Relaxed structures from a DFT study of Be in place of Hf at the 180° domain wall on (010) in polar orthorhombic (Pca21) Hf0.5Zr0.5O2

They can include metastable forms and reference structures, such as a clean host or a free molecule. Learned potentials proposed many of the starting structures, and made any amorphous part.

The defect with the wall at one place (BeHf27O112Zr28, charge -2), relaxed in r2SCAN+rVV10:
168
Lattice="5.0629 5.2509 0 -5.0629 5.2509 0 0.001 0.0001 35.2089" pbc="T T T"
O -1.221 1.373 0.23
O -3.769 6.499 0.234
O 1.294 6.498 0.234
O -1.222 6.624 0.23
Hf 0.078 2.8 1.151
Zr -2.455 5.073 1.157
Zr 2.607 5.073 1.157
Hf 0.078 8.051 1.151
O -3.106 3.271 2.117
O 1.957 3.271 2.117
O -0.564 4.554 2.145
O -0.564 9.805 2.145
O -0.545 1.927 2.879
O -3.089 5.901 2.903
O 1.974 5.901 2.903
O -0.545 7.178 2.879
Hf 0.115 0.169 3.861
Hf 0.115 5.42 3.861
Zr -2.416 7.708 3.855
Zr 2.647 7.708 3.855
O -1.137 3.85 4.822
O -3.683 4.024 4.821
O 1.38 4.024 4.82
O -1.137 9.101 4.822
O -1.143 1.224 5.223
O -1.144 6.475 5.223
O -3.69 6.65 5.225
O 1.373 6.65 5.225
Hf 0.116 2.795 6.203
Zr -2.415 5.086 6.212
Zr 2.648 5.086 6.212
Hf 0.116 8.046 6.204
O -3.109 3.293 7.166
O 1.954 3.293 7.166
O -0.565 4.541 7.191
O -0.566 9.792 7.192
O -0.574 1.908 7.878
O -3.116 5.928 7.904
O 1.947 5.927 7.905
O -0.573 7.159 7.879
Hf 0.118 0.169 8.911
Hf 0.117 5.418 8.911
Zr -2.413 7.719 8.907
Zr 2.651 7.719 8.907
O -1.12 3.844 9.854
O -3.668 4.04 9.853
O 1.397 4.04 9.853
O -1.121 9.096 9.856
O -1.146 1.223 10.243
O -1.146 6.476 10.243
O -3.693 6.662 10.245
O 1.37 6.66 10.246
Hf 0.123 2.8 11.263
Zr -2.407 5.093 11.272
Zr 2.652 5.092 11.27
Hf 0.124 8.05 11.258
O -3.107 3.298 12.196
O 1.956 3.298 12.202
O -0.559 4.553 12.217
O -0.569 9.795 12.229
O -0.596 1.903 12.901
O -3.135 5.942 12.93
O 1.928 5.942 12.932
O -0.589 7.158 12.906
Hf 0.104 0.173 13.965
Hf 0.107 5.429 13.969
Zr -2.413 7.728 13.971
Zr 2.629 7.72 13.966
O -1.12 3.851 14.859
O -3.667 4.048 14.874
O 1.401 4.055 14.891
O -1.117 9.092 14.908
O -1.17 1.237 15.269
O 1.344 1.42 15.269
O -1.171 6.473 15.275
O 1.344 6.663 15.287
Hf 0.113 2.831 16.29
Zr -2.428 5.078 16.312
Zr 2.661 5.097 16.351
Hf 0.127 8.065 16.365
O -3.072 3.263 17.204
O 1.944 3.312 17.235
O -0.592 4.546 17.234
O -0.507 9.861 17.241
O -0.553 1.861 17.933
O -3.268 5.916 17.926
O -0.673 7.143 17.947
Be 0.221 0.489 18.021
O 1.871 5.937 17.98
Hf 0.042 5.41 18.999
Zr -2.533 7.671 19.045
Zr 2.601 7.665 19.053
O -3.71 3.858 19.948
O -1.192 3.896 19.873
O 1.287 3.988 19.912
O -1.311 8.973 20.054
O -1.216 6.429 20.316
O 1.269 6.55 20.348
O 1.362 1.413 20.449
O -1.311 1.407 20.527
Zr -2.565 5.048 21.221
Zr 2.664 5.063 21.245
Hf 0.062 8.051 21.24
Hf 0.048 2.777 21.276
O 1.898 3.319 22.323
O -0.637 4.537 22.279
O 1.896 8.534 22.317
O -0.557 9.812 22.298
O -0.58 7.175 23.03
O -0.532 1.952 23.107
O -3.108 5.877 23.081
O 1.965 5.887 23.067
Hf 0.083 5.412 23.926
Zr -2.458 7.683 23.946
Hf 0.094 0.171 23.983
Zr 2.618 7.686 23.959
O 1.316 3.882 24.971
O -1.195 3.981 24.963
O 1.322 9.13 24.974
O -1.197 9.227 24.957
O -1.162 1.228 25.434
O -1.156 6.481 25.403
O -3.707 6.622 25.419
O 1.352 6.623 25.403
Hf 0.049 2.794 26.285
Zr -2.474 5.07 26.286
Zr 2.576 5.066 26.284
Hf 0.047 8.037 26.281
O -1.82 3.272 27.298
O -4.365 4.536 27.327
O 0.697 4.537 27.331
O -1.823 8.518 27.294
O 0.661 1.93 28.065
O -1.855 5.886 28.089
O 3.2 5.881 28.093
O 0.663 7.18 28.062
Hf 0.009 0.164 28.992
Hf 0.011 5.417 28.997
Zr -2.522 7.695 28.984
Zr 2.542 7.693 28.984
O 1.284 3.851 30.001
O -1.233 4.006 29.997
O 3.829 4.005 29.996
O 1.284 9.101 30
O -1.259 1.387 30.417
O -3.805 6.471 30.412
O 1.257 6.472 30.414
O -1.259 6.638 30.416
Hf 0.015 2.787 31.333
Zr -2.517 5.076 31.337
Zr 2.547 5.076 31.337
Hf 0.016 8.039 31.333
O -1.847 3.275 32.322
O 0.67 4.544 32.346
O -1.847 8.526 32.322
O 0.67 9.795 32.346
O 0.673 1.931 33.086
O -1.85 5.888 33.113
O 3.213 5.887 33.114
O 0.672 7.183 33.086
Hf 0.032 0.174 34.043
Hf 0.032 5.425 34.043
Zr -2.497 7.695 34.037
Zr 2.566 7.695 34.037
O -1.189 3.878 34.995
O -3.736 3.994 34.997
O 1.327 3.994 34.997
O -1.189 9.128 34.995
